Relaxed structures from a DFT study of one NH3 molecule in densified amorphous SiO2

They can include metastable forms, forms that only their symmetry keeps from distorting, and reference structures, such as a clean host or a free molecule. Many lattices were held, and may come from another functional. Learned potentials proposed many of the starting structures, and made any amorphous part.

A cell of the film with one added NH3 (3 H, 1 N, 80 O and 40 Si atoms), relaxed in r2SCAN+rVV10:
124
Lattice="11.6575 -0.2439 0.1905 -0.2482 11.7845 -0.1265 0.1936 -0.1264 11.6049" pbc="T T T"
O 7.472 7.878 0.206
O 2.852 9.936 0.233
H 1.288 1.996 0.342
N 0.401 2.498 0.266
O 1.196 5.675 0.26
Si 7.047 6.299 0.283
Si 1.659 10.99 0.281
O 4.404 2.788 0.406
Si 10.786 9.182 0.432
O 5.333 9.303 0.592
O 3.474 7.513 0.72
O 5.674 0.582 0.807
O 8.074 5.228 0.905
Si 9.642 4.9 1.01
Si 4.181 6.092 0.965
O -0.103 8.197 0.97
Si 3.844 9.027 1.103
O 10.03 3.372 1.306
O 5.758 6.25 1.286
Si 5.035 1.864 1.578
O 9.896 9.913 1.571
Si 1.573 5.393 1.835
O 1.433 11.367 1.81
O 3.193 5.363 2.031
Si 11.355 2.763 2.171
O 1.055 3.932 2.204
O 10.145 5.92 2.161
O 6.212 2.62 2.392
Si 11.175 7.105 2.498
O 11.539 1.163 2.58
O 3.867 1.499 2.65
O 0.886 6.576 2.734
O 3.707 9.263 2.705
Si 0.766 0.267 3.074
Si 10.032 9.749 3.196
O 10.451 8.189 3.484
O 10.672 3.192 3.616
Si 6.51 3.351 3.81
O 5.613 4.69 3.849
O 8.653 10.286 3.848
O 11.222 10.678 3.787
O 8.085 3.655 3.957
O 4.519 7.128 3.995
Si 3.653 8.494 4.132
O 1.813 0.775 4.191
Si 3.299 1.402 4.182
O 9.017 1.202 4.308
Si 9.38 2.789 4.428
O 2.092 8.168 4.499
Si 4.981 5.812 4.822
Si 8.498 -0.214 4.894
O 3.195 2.832 4.912
O 6.885 -0.135 5.01
O 4.326 0.505 5.063
O 6.122 2.405 5.075
O 4.329 9.394 5.31
O 0.983 4.139 5.447
O 3.626 5.248 5.529
Si 5.802 0.912 5.606
Si 2.579 4.025 5.798
O 6.191 6.252 5.818
O 9.848 3.193 5.924
Si 1.239 8.036 5.867
O 11.331 7.329 6.019
O 8.881 6.149 6.215
O 8.929 11.33 6.204
Si 11.288 3.627 6.537
O 1.458 9.491 6.571
Si 4.817 9.334 6.848
Si 7.388 6.173 6.894
Si 10.313 6.424 6.944
O 1.948 6.951 6.86
O 6.412 9.557 7.032
O 5.859 0.899 7.229
O 11.022 5.024 7.294
O 2.598 3.769 7.406
O 4.405 7.867 7.435
O 11.588 2.425 7.559
O 7.065 4.885 7.825
O 4.246 10.551 7.761
Si 9.099 11.378 7.79
O 7.479 7.442 7.866
Si 3.016 7.285 8.048
Si 1.417 9.639 8.188
O 10.901 -0.055 8.276
Si 7.287 8.969 8.272
O 10.011 7.092 8.401
O 8.594 9.944 8.391
Si 5.13 0.155 8.47
O 8.497 0.854 8.524
O 1.783 11.087 8.666
Si 11.442 1.403 8.769
O 3.207 5.899 8.847
O 11.556 9.096 8.775
Si 2.469 4.433 8.863
O 2.417 8.548 8.874
O 3.889 1.071 8.964
O 1.235 1.634 9.266
Si 7.068 4.385 9.355
Si 2.456 0.633 9.538
O 8.357 3.419 9.505
O 0.962 4.623 9.452
Si 10.884 7.852 9.512
O 5.781 3.457 9.723
O 6.521 8.891 9.7
O 6.081 -0.061 9.771
Si 8.776 1.889 9.758
O 10.397 1.895 9.931
O 3.155 3.408 9.912
O 0.402 7.126 9.875
O 7.048 5.661 10.355
Si 0.42 5.678 10.57
Si 4.523 3.622 10.727
O 10.103 8.475 10.798
O 7.966 1.327 11.041
O 2.55 0.377 11.143
Si 6.888 0.12 11.188
H 0.76 3.132 11.209
O 4.399 5.146 11.199
O 10.549 5.135 11.189
Si 6.843 9.06 11.284
O 0.459 10.305 11.264
O 7.49 10.552 11.401
H 11.586 1.519 11.582

A cell of the film with one added NH3 (3 H, 1 N, 80 O and 40 Si atoms), relaxed in r2SCAN+rVV10:
124
Lattice="11.6575 -0.2439 0.1905 -0.2482 11.7845 -0.1265 0.1936 -0.1264 11.6049" pbc="T T T"
O 1.25 5.708 0.147
Si 7.1 6.254 0.322
O 7.554 7.827 0.282
Si 10.706 9.342 0.291
O 3.129 10.048 0.286
Si 1.778 10.899 0.293
O 4.498 2.847 0.375
O 5.648 0.574 0.795
O 3.548 7.545 0.792
O 5.496 9.236 0.78
O 8.119 5.145 0.913
Si 9.704 4.887 1.002
Si 4.215 6.094 0.966
O 11.345 7.962 1.053
Si 3.967 9.044 1.198
O 10.173 3.341 1.27
O 5.798 6.182 1.309
Si 5.05 1.889 1.548
O 9.871 9.914 1.604
Si 1.574 5.426 1.717
O 1.417 11.206 1.823
O 0.041 1.468 1.98
O 1.003 3.945 2.041
O 3.184 5.329 1.972
O 10.175 5.868 2.202
Si 11.324 2.804 2.295
O 6.24 2.601 2.391
Si 11.162 7.151 2.412
O 3.861 1.55 2.597
O 0.908 6.623 2.603
O 3.754 9.297 2.783
Si 0.757 0.318 2.915
Si 10.038 9.763 3.201
O 10.553 8.232 3.498
O 10.686 3.011 3.737
O 11.107 10.888 3.716
Si 6.514 3.311 3.823
O 5.634 4.658 3.886
O 8.637 10.2 3.907
O 1.74 0.926 4.041
O 8.102 3.596 3.997
O 4.515 7.105 3.98
Si 3.27 1.439 4.114
Si 3.67 8.481 4.175
O 8.957 1.124 4.34
Si 9.336 2.688 4.528
O 2.104 8.166 4.518
Si 4.981 5.802 4.825
Si 8.197 11.483 4.802
O 3.215 2.843 4.895
O 6.582 11.572 4.911
O 4.264 0.484 4.983
O 6.116 2.338 5.061
O 4.352 9.346 5.373
O 0.982 4.095 5.458
O 3.618 5.25 5.526
Si 5.733 0.854 5.583
Si 2.588 4.015 5.801
O 6.177 6.28 5.815
Si 1.244 8.054 5.884
O 9.842 3.1 6.001
O 11.343 7.339 5.999
O 8.871 6.174 6.154
O 8.893 11.292 6.239
Si 11.293 3.6 6.57
O 1.456 9.508 6.594
Si 7.396 6.225 6.869
Si 10.305 6.433 6.889
O 1.948 6.97 6.879
Si 4.785 9.325 6.926
O 5.744 0.864 7.207
O 10.997 5.026 7.24
O 6.359 9.633 7.164
O 2.633 3.747 7.401
O 4.405 7.856 7.521
O 11.628 2.445 7.628
O 7.097 4.95 7.82
O 7.494 7.512 7.814
O 4.137 10.54 7.789
Si 9.062 11.422 7.816
Si 2.987 7.292 8.095
Si 1.394 9.664 8.217
O 10.859 0.006 8.328
O 9.985 7.088 8.337
Si 7.281 8.997 8.34
Si 5.043 0.141 8.478
O 8.454 0.912 8.502
O 8.562 10.01 8.48
O 1.694 11.131 8.7
O 11.522 9.092 8.763
Si 11.423 1.462 8.864
Si 2.458 4.414 8.857
O 3.169 5.893 8.865
O 2.394 8.572 8.902
O 3.833 1.065 9.017
Si 7.065 4.437 9.342
O 1.176 1.654 9.424
O 0.931 4.578 9.376
O 8.331 3.453 9.514
Si 10.865 7.809 9.47
Si 2.402 0.645 9.632
O 6.042 -0.099 9.749
O 5.76 3.522 9.656
Si 8.733 1.926 9.757
O 0.394 7.064 9.755
O 6.563 8.816 9.788
O 3.155 3.424 9.924
O 10.339 1.945 9.977
H 10.587 10.894 10.075
O 7.079 5.681 10.378
Si 0.424 5.64 10.495
Si 4.532 3.673 10.7
O 10.051 8.379 10.731
O 7.916 1.313 11.018
N 10.266 10.876 11.045
H 9.242 10.907 11.069
Si 6.835 0.108 11.164
O 2.537 0.356 11.215
O 10.566 5.119 11.176
O 4.423 5.203 11.167
O 0.746 9.994 11.232
Si 6.914 9.005 11.364
O 7.474 10.553 11.397
H 10.86 -0.073 11.648

A cell of the film with one added NH3 (3 H, 1 N, 80 O and 40 Si atoms), relaxed in r2SCAN+rVV10:
124
Lattice="11.6575 -0.2439 0.1905 -0.2482 11.7845 -0.1265 0.1936 -0.1264 11.6049" pbc="T T T"
O 1.279 5.627 0.142
O 7.467 7.884 0.207
O 2.802 9.862 0.235
Si 7.117 6.285 0.274
Si 1.624 10.951 0.299
O 4.5 2.834 0.374
Si 10.798 9.123 0.424
O 5.315 9.276 0.591
O 5.622 0.557 0.82
O 3.514 7.451 0.805
Si 4.261 6.038 0.934
O 0.018 8.158 0.89
Si 9.773 4.927 0.994
O 8.203 5.294 0.952
Si 3.824 8.999 1.111
O 10.191 3.379 1.284
O 5.836 6.189 1.288
O 9.821 9.738 1.546
Si 5.01 1.867 1.567
Si 1.664 5.284 1.688
O 1.377 11.238 1.843
O 3.275 5.178 1.906
O 1.047 3.832 2.023
O 10.306 5.939 2.155
O 11.587 1.206 2.321
Si 11.302 2.793 2.339
O 6.189 2.585 2.429
Si 11.413 7.108 2.465
O 3.801 1.516 2.592
O 1.08 6.48 2.636
H 8.627 7.227 2.655
O 3.712 9.273 2.71
H 7.509 8.447 2.794
Si 0.648 0.236 2.981
N 8.389 8.083 3.16
Si 9.869 9.564 3.191
O 10.869 8.22 3.506
O 10.657 3.188 3.746
O 11 10.747 3.656
Si 6.471 3.353 3.828
O 5.59 4.703 3.832
O 8.602 10.356 3.913
O 8.053 3.684 4
O 4.495 7.131 3.994
O 1.688 0.82 4.095
Si 3.198 1.408 4.11
H 8.219 7.797 4.127
Si 3.634 8.509 4.135
O 8.975 1.251 4.363
Si 9.318 2.817 4.541
O 2.073 8.194 4.501
O 3.107 2.852 4.819
Si 4.946 5.808 4.818
Si 8.465 -0.169 4.958
O 4.251 0.546 5.014
O 6.844 -0.08 5.057
O 6.064 2.445 5.11
O 4.33 9.408 5.304
O 0.933 4.119 5.529
O 3.588 5.239 5.51
Si 5.716 0.943 5.611
Si 2.549 4.005 5.788
O 6.175 6.239 5.804
Si 1.228 8.082 5.879
O 9.798 3.213 6.024
O 11.319 7.376 6.049
O 8.867 6.226 6.162
O 8.906 11.401 6.267
Si 11.249 3.632 6.648
O 1.478 9.529 6.592
O 1.938 6.978 6.849
Si 7.381 6.19 6.877
Si 10.29 6.466 6.941
Si 4.797 9.355 6.852
O 6.391 9.595 7.043
O 5.751 0.93 7.235
O 10.973 5.066 7.32
O 2.663 3.704 7.379
O 4.398 7.877 7.418
O 11.525 2.455 7.695
O 7.141 4.89 7.807
O 7.439 7.464 7.837
O 4.203 10.559 7.766
Si 9.099 11.4 7.852
Si 3.01 7.291 8.037
Si 1.425 9.658 8.217
Si 7.272 8.988 8.27
O 10.891 -0.03 8.364
O 9.955 7.12 8.392
O 8.587 9.944 8.404
Si 5.073 0.165 8.492
O 8.477 0.846 8.61
O 1.751 11.1 8.74
Si 2.51 4.404 8.82
O 3.223 5.886 8.793
O 11.56 9.072 8.765
Si 11.423 1.421 8.917
O 2.428 8.552 8.88
O 3.851 1.067 9.038
Si 7.129 4.376 9.333
O 0.984 4.589 9.336
O 1.222 1.663 9.386
O 8.405 3.412 9.518
Si 10.895 7.82 9.49
Si 2.422 0.641 9.643
O 5.825 3.465 9.658
O 6.506 8.88 9.697
O 6.055 -0.069 9.771
Si 8.773 1.88 9.839
O 0.42 7.065 9.779
O 3.203 3.432 9.901
O 10.374 1.872 10.076
O 7.149 5.635 10.357
Si 0.471 5.616 10.475
Si 4.583 3.643 10.681
O 10.123 8.388 10.796
O 7.889 1.36 11.093
O 10.605 5.113 11.147
O 4.514 5.189 11.114
Si 6.841 0.123 11.198
O 2.548 0.357 11.23
Si 6.824 9.06 11.276
O 0.42 10.298 11.255
O 7.455 10.556 11.402

A cell of the film with one added NH3 (3 H, 1 N, 80 O and 40 Si atoms), relaxed in r2SCAN+rVV10:
124
Lattice="11.6575 -0.2439 0.1905 -0.2482 11.7845 -0.1265 0.1936 -0.1264 11.6049" pbc="T T T"
O 1.245 5.655 0.163
O 7.465 7.864 0.225
O 2.826 9.894 0.231
Si 7.092 6.267 0.287
Si 1.655 10.986 0.315
O 4.521 2.873 0.379
Si 10.797 9.135 0.485
O 5.321 9.279 0.591
O 5.632 0.582 0.792
O 3.491 7.468 0.808
O 8.142 5.205 0.915
Si 4.226 6.047 0.943
Si 9.71 4.858 0.982
O -0.04 8.144 0.962
Si 3.829 9.007 1.113
O 10.138 3.31 1.289
O 5.802 6.176 1.29
Si 5.034 1.898 1.551
Si 1.622 5.284 1.702
O 9.878 9.781 1.667
O 3.233 5.202 1.924
O 1.473 11.301 1.868
O 1.03 3.806 1.975
H 8.345 11.439 1.962
O 10.24 5.854 2.148
O 11.573 1.181 2.314
Si 11.284 2.778 2.331
O 6.248 2.563 2.422
H 6.858 10.965 2.436
H 7.48 0.779 2.541
Si 11.3 7.026 2.484
O 3.846 1.564 2.602
O 0.991 6.439 2.676
O 3.708 9.282 2.711
N 7.85 -0.148 2.764
Si 0.75 0.312 2.989
Si 10.109 9.636 3.302
O 10.678 8.114 3.53
O 11.188 10.769 3.745
O 10.694 3.174 3.755
Si 6.507 3.338 3.84
O 5.607 4.674 3.843
O 8.092 3.631 4.007
O 4.479 7.115 3.962
O 1.728 0.946 4.102
Si 3.257 1.476 4.127
Si 3.629 8.495 4.128
O 8.764 10.006 4.091
O 9.095 1.215 4.432
O 2.059 8.201 4.501
Si 9.367 2.787 4.575
Si 8.17 11.507 4.593
O 3.184 2.912 4.841
Si 4.977 5.818 4.805
O 4.253 0.551 5.018
O 6.802 -0.166 5.055
O 6.104 2.393 5.092
O 4.32 9.383 5.303
O 0.977 4.176 5.512
O 3.634 5.276 5.547
Si 5.736 0.9 5.613
Si 2.586 4.051 5.805
O 6.206 6.27 5.768
Si 1.24 8.083 5.899
O 9.838 3.281 6.031
O 11.325 7.408 6.077
O 8.792 11.357 6.14
O 8.899 6.194 6.192
Si 11.295 3.686 6.64
O 1.494 9.523 6.625
Si 7.398 6.218 6.854
O 1.952 6.97 6.854
Si 4.779 9.352 6.853
Si 10.301 6.488 6.971
O 6.355 9.632 7.065
O 5.737 0.922 7.234
O 11.033 5.107 7.346
O 2.665 3.72 7.392
O 4.4 7.876 7.437
O 11.59 2.49 7.656
O 4.146 10.559 7.74
Si 9.044 11.426 7.697
O 7.102 4.935 7.797
O 7.457 7.505 7.793
Si 3.017 7.279 8.049
O 10.848 0.006 8.21
Si 1.429 9.642 8.25
Si 7.28 9.018 8.25
O 9.948 7.142 8.424
O 8.576 9.993 8.371
Si 5.037 0.152 8.471
O 8.438 0.878 8.496
Si 11.402 1.415 8.831
Si 2.495 4.407 8.836
O 3.225 5.878 8.81
O 11.56 9.088 8.807
O 1.759 11.069 8.805
O 2.417 8.521 8.908
O 3.83 1.069 9.026
Si 7.095 4.405 9.315
O 1.18 1.629 9.353
O 0.973 4.608 9.35
O 8.359 3.422 9.488
Si 10.867 7.852 9.533
Si 2.403 0.651 9.642
O 5.784 3.497 9.636
O 6.018 -0.109 9.75
Si 8.74 1.88 9.742
O 6.537 8.868 9.693
O 0.369 7.083 9.845
O 3.169 3.42 9.922
O 10.34 1.867 9.98
O 7.109 5.652 10.354
Si 0.436 5.614 10.495
Si 4.56 3.666 10.676
O 10.109 8.45 10.847
O 7.886 1.33 11.015
Si 6.827 0.109 11.148
O 4.46 5.206 11.119
O 2.535 0.401 11.238
O 10.577 5.057 11.152
Si 6.831 9.035 11.273
O 0.431 10.306 11.343
O 7.444 10.549 11.402

A cell of the film with one added NH3 (3 H, 1 N, 80 O and 40 Si atoms), relaxed in r2SCAN+rVV10:
124
Lattice="11.6575 -0.2439 0.1905 -0.2482 11.7845 -0.1265 0.1936 -0.1264 11.6049" pbc="T T T"
O 1.248 5.732 0.15
Si 7.128 6.289 0.235
O 7.552 7.871 0.159
O 2.907 9.985 0.188
Si 10.814 9.301 0.269
Si 1.734 11.069 0.261
O 4.519 2.828 0.377
O 5.393 9.3 0.546
O 3.54 7.531 0.621
O 5.723 0.572 0.785
O -0.095 8.31 0.818
Si 9.759 4.981 0.925
O 8.175 5.239 0.884
Si 4.242 6.109 0.868
Si 3.89 9.043 1.04
O 10.248 3.459 1.236
O 5.821 6.233 1.214
O 9.804 9.973 1.354
Si 5.085 1.865 1.54
Si 1.625 5.515 1.718
O 1.478 11.286 1.825
O 0.154 1.624 1.937
O 3.234 5.396 1.933
O 1.033 4.076 2.131
O 10.251 6.017 2.078
Si 11.362 2.928 2.295
O 6.256 2.598 2.393
Si 11.252 7.252 2.373
O 3.893 1.497 2.59
O 0.982 6.745 2.591
O 3.754 9.24 2.646
Si 0.783 0.433 2.841
Si 9.958 9.907 2.968
O 10.537 8.396 3.332
O 11.016 11.031 3.488
O 10.659 3.088 3.709
O 8.593 10.307 3.74
Si 6.497 3.352 3.808
O 5.584 4.677 3.825
O 8.079 3.663 4.005
O 4.524 7.125 3.992
O 1.738 0.895 4.065
Si 3.272 1.456 4.099
Si 3.698 8.526 4.107
O 8.95 1.193 4.299
Si 9.323 2.756 4.515
O 2.147 8.297 4.531
Si 8.181 11.547 4.728
O 3.159 2.908 4.768
Si 4.978 5.809 4.816
O 6.819 -0.149 4.965
O 4.245 0.556 5.044
O 6.096 2.398 5.061
H 0.545 10.589 5.134
H 10.947 9.254 5.207
O 4.47 9.443 5.216
O 0.948 4.133 5.485
O 3.617 5.26 5.538
Si 5.745 0.907 5.578
N 0.086 9.791 5.573
Si 2.566 4.028 5.763
O 6.234 6.191 5.782
Si 1.258 8.278 5.916
O 9.839 3.121 5.993
O 11.445 7.162 5.959
O 8.904 11.295 6.148
O 8.937 6.122 6.158
Si 11.282 3.584 6.615
H 11.408 9.865 6.678
Si 7.447 6.136 6.844
Si 4.854 9.32 6.781
O 2.117 9.494 6.797
Si 10.382 6.382 6.89
O 1.918 7.048 6.891
O 6.458 9.532 6.985
O 5.859 0.883 7.194
O 2.641 3.632 7.338
O 4.466 7.824 7.304
O 10.959 4.956 7.386
O 11.621 2.364 7.594
Si 9.099 11.365 7.745
O 7.162 4.844 7.783
O 7.52 7.405 7.819
O 4.332 10.517 7.763
Si 3.111 7.21 7.981
O 10.921 -0.111 8.212
Si 7.325 8.933 8.219
O 10.086 7.205 8.27
O 8.634 9.916 8.33
O 0.228 9.276 8.435
Si 1.835 9.548 8.385
Si 5.181 0.132 8.463
O 8.534 0.846 8.498
O 3.353 5.769 8.666
Si 11.491 1.321 8.798
Si 2.554 4.35 8.779
O 3.961 1.057 8.982
O 2.691 8.354 9.077
O 2.067 10.922 9.109
O 1.297 1.492 9.231
Si 7.157 4.356 9.315
O 1.053 4.601 9.351
Si 11.029 7.893 9.362
O 8.445 3.392 9.491
O 6.153 -0.077 9.747
Si 2.572 0.649 9.678
O 5.859 3.445 9.675
O 6.581 8.865 9.659
Si 8.845 1.859 9.754
O 0.45 7.099 9.765
O 3.23 3.355 9.862
O 10.454 1.806 9.954
O 7.147 5.634 10.316
Si 0.487 5.65 10.446
O 10.218 8.607 10.582
Si 4.594 3.618 10.67
O 8.011 1.318 11.031
O 4.451 5.155 11.107
O 10.603 5.157 11.079
Si 6.941 0.107 11.169
Si 6.902 9.048 11.239
O 0.503 10.456 11.234
O 2.642 0.551 11.299
O 7.548 10.538 11.365

A cell of the film with one added NH3 (3 H, 1 N, 80 O and 40 Si atoms), relaxed in r2SCAN+rVV10:
124
Lattice="11.6575 -0.2439 0.1905 -0.2482 11.7845 -0.1265 0.1936 -0.1264 11.6049" pbc="T T T"
O 1.185 5.828 0.216
O 7.244 7.927 0.196
O 5.022 9.477 0.208
Si 1.568 10.922 0.165
Si 6.941 6.327 0.311
O 4.448 2.648 0.413
Si 10.567 9.199 0.357
O 3.5 7.431 0.469
O 2.404 9.705 0.775
O 8.04 5.327 0.931
O 5.742 0.538 0.997
Si 9.608 5.048 1.006
Si 4.154 6.052 0.961
Si 3.774 8.907 1.043
O 11.336 7.96 1.065
O 10.055 3.516 1.301
O 5.704 6.235 1.369
O 1.744 0.241 1.462
O 9.593 9.841 1.485
Si 5.127 1.883 1.661
Si 1.513 5.533 1.777
O 0.909 4.073 2.105
O 3.112 5.45 2.056
O 10.064 5.996 2.245
O 11.423 1.474 2.362
O 6.297 2.711 2.43
Si 11.157 3.056 2.402
Si 11.094 7.21 2.48
O 4.091 8.886 2.608
Si 0.777 0.588 2.699
O 0.832 6.72 2.659
O 3.979 1.609 2.769
Si 10.019 9.882 3.06
O 11.319 10.845 3.243
H 1.668 9.837 3.275
O 10.522 8.37 3.478
H 2.978 10.809 3.503
O 10.531 3.422 3.821
O 1.738 0.994 3.945
Si 6.451 3.385 3.909
O 5.523 4.689 3.925
N 2.428 10.061 3.917
O 8.778 10.427 3.92
Si 3.258 1.516 4.215
O 4.651 7.197 4.214
Si 3.631 8.52 4.165
O 8.977 1.291 4.334
O 7.994 3.725 4.266
O 2.232 7.688 4.572
Si 9.296 2.85 4.663
H 2.015 10.392 4.791
O 6.83 -0.124 4.931
Si 8.456 -0.126 4.934
Si 4.966 5.828 4.941
O 3.125 2.865 5.043
O 4.192 0.507 5.117
O 5.989 2.364 5.084
O 4.29 9.4 5.421
Si 5.721 0.861 5.606
O 0.933 4.127 5.64
O 3.584 5.275 5.612
O 11.381 6.89 5.807
Si 1.243 7.68 5.82
Si 2.552 4.072 5.938
O 6.191 6.094 5.975
O 9.891 3.001 6.154
O 8.879 6.017 6.222
O 8.803 11.511 6.288
O 1.197 9.221 6.38
Si 11.295 3.541 6.791
Si 10.324 6.296 6.904
Si 4.87 9.247 6.905
O 6.485 9.374 6.919
Si 7.427 6.057 6.981
O 1.879 6.802 7.033
O 5.912 0.803 7.216
O 2.641 3.826 7.53
O 10.901 4.923 7.519
O 4.402 7.788 7.488
O 11.71 2.399 7.832
O 7.183 4.765 7.924
O 7.581 7.337 7.945
Si 1.364 9.673 7.932
O 4.431 10.454 7.912
O 1.793 11.208 7.927
Si 9.046 11.434 7.869
Si 2.994 7.285 8.127
O 10.152 7.282 8.177
Si 7.35 8.896 8.207
O 8.604 9.933 8.339
O 10.845 -0.028 8.354
Si 5.186 0.143 8.514
O 8.466 0.856 8.723
O 2.393 8.681 8.727
O -0.048 9.535 8.669
O 3.878 1.058 8.821
Si 11.46 1.337 9.009
Si 2.471 4.472 8.991
O 3.185 5.962 9.039
Si 2.477 0.403 9.265
Si 10.906 7.965 9.413
O 1.225 1.368 9.538
Si 7.077 4.316 9.461
O 0.939 4.66 9.492
O 6.501 8.921 9.579
O 5.782 3.369 9.741
O 8.383 3.408 9.746
O 0.377 7.196 9.798
O 6.046 0.079 9.889
Si 8.805 1.87 9.966
O 3.131 3.374 9.975
O 10.416 1.855 10.139
O 6.961 5.632 10.404
Si 0.39 5.764 10.542
O 2.537 11.367 10.494
O 9.988 8.499 10.655
Si 4.524 3.5 10.755
O 7.983 1.311 11.241
O 10.513 5.293 11.204
Si 6.675 9.095 11.172
Si 6.875 0.128 11.302
O 4.446 4.996 11.288
O 0.251 10.379 11.361
O 7.427 10.514 11.401

A cell of the film with one added NH3 (3 H, 1 N, 80 O and 40 Si atoms), relaxed in r2SCAN+rVV10:
124
Lattice="11.7493 -0.0662 -0.1625 -0.0661 11.8733 -0.0341 -0.1629 -0.0379 11.2884" pbc="T T T"
O 4.527 9.688 -0.088
N 5.524 3.635 0.001
O 8.016 5.324 -0.023
O 3.199 7.413 0.08
H 6.398 4.134 0.232
Si 2.069 6.273 0.259
O 0.638 7.051 0.348
O 11.652 11.19 0.278
Si 9.541 4.985 0.52
O 2.053 9.818 0.483
O 7.021 7.688 0.607
Si 3.36 8.896 0.693
Si 10.239 10.513 0.656
H 4.958 3.614 0.859
O 10.494 8.919 0.861
O 2.17 1.239 1.101
O 6.53 1.697 1.081
O 10.12 6.313 1.221
Si 11.21 7.504 1.19
O 6.244 11.015 1.276
O 9.305 3.809 1.573
O 2.291 5.326 1.563
O 9.802 11.386 1.959
Si 6.114 0.541 2.124
Si 6.922 7.593 2.209
O 3.536 8.581 2.289
O 11.654 1.538 2.408
Si 1.517 1.584 2.527
O 4.573 0.865 2.593
O 4.471 4.237 2.592
O 6.267 6.159 2.585
O 6.04 8.839 2.733
Si 2.85 4.473 2.821
O 0.138 7.79 2.797
O 8.398 7.759 2.853
Si 10.353 0.729 2.972
O 2.099 3.044 2.956
Si 8.772 3.378 3.03
O 9.129 1.796 3.145
O 7.166 3.738 3.154
Si 5.884 4.749 3.277
O 2.075 0.33 3.391
Si 4.583 9.039 3.433
O 6.832 0.258 3.559
Si 3.66 0.179 3.736
O 4.095 10.524 3.825
O 9.649 4.225 4.117
O 8.42 10.141 4.06
O 2.541 5.331 4.161
Si 8.675 8.56 4.236
Si 0.007 8.169 4.347
O 10.815 0.147 4.425
O 10.216 8.329 4.644
O 0.99 9.425 4.703
Si 7.33 11.163 4.681
O 5.436 4.956 4.8
O 4.83 8.204 4.821
O 3.686 0.965 5.157
O 0.561 6.917 5.181
Si 1.47 5.6 5.345
O 7.542 8.007 5.28
Si 10.609 3.961 5.405
O 0.42 4.379 5.353
O 6.251 10.262 5.521
O 10.576 2.397 5.694
O 8.09 0.217 5.8
Si 11.197 0.923 5.808
Si 6.113 8.655 5.756
O 1.051 1.096 6.188
O 7.514 4.456 6.169
Si 1.655 9.595 6.181
Si 5.896 4.476 6.257
Si 2.618 0.661 6.354
O 2.503 10.926 6.425
O 2.669 8.388 6.532
O 5.147 3.115 6.68
O 10.038 4.788 6.678
O 2.261 5.82 6.743
O 10.349 0.301 7.057
Si 8.734 0.56 7.214
O 0.394 9.525 7.2
Si 8.552 5.052 7.252
O 5.552 5.592 7.344
O 5.874 8.221 7.292
O 8.153 2.048 7.49
O 8.372 6.637 7.537
O 3.281 1.394 7.619
Si 2.562 7.169 7.592
Si 4.252 2.652 7.968
Si 5.428 6.939 8.185
O 3.224 3.906 8.286
O 10.622 7.689 8.269
O 8.482 9.205 8.376
O 3.867 7.089 8.517
Si 9.056 7.714 8.524
Si 0.211 8.616 8.521
O 8.124 11.663 8.483
O 1.382 7.52 8.635
O 8.234 4.329 8.677
Si 8.352 2.724 8.941
O 0.501 3.736 8.982
O 5.234 2.355 9.172
O 9.91 2.39 9.218
Si 2.071 3.916 9.407
Si 8.083 10.379 9.431
O 6.232 6.732 9.569
O 0.218 9.612 9.77
Si 11.103 3.194 9.894
O 6.615 10.082 10.028
O 1.622 0.055 10.114
O 8.766 7.323 10.068
O 7.485 2.195 10.18
O 2.517 2.613 10.288
O 2.106 5.263 10.28
O 5.248 0.354 10.53
H 4.878 4.141 10.573
Si 5.932 1.888 10.669
O 10.46 4.449 10.704
Si 7.393 6.743 10.683
O 9.048 10.593 10.71
Si 0.912 10.617 10.808
Si 1.546 1.483 10.897
O 0.086 2.183 11.008
Si 5.548 10.745 11.052
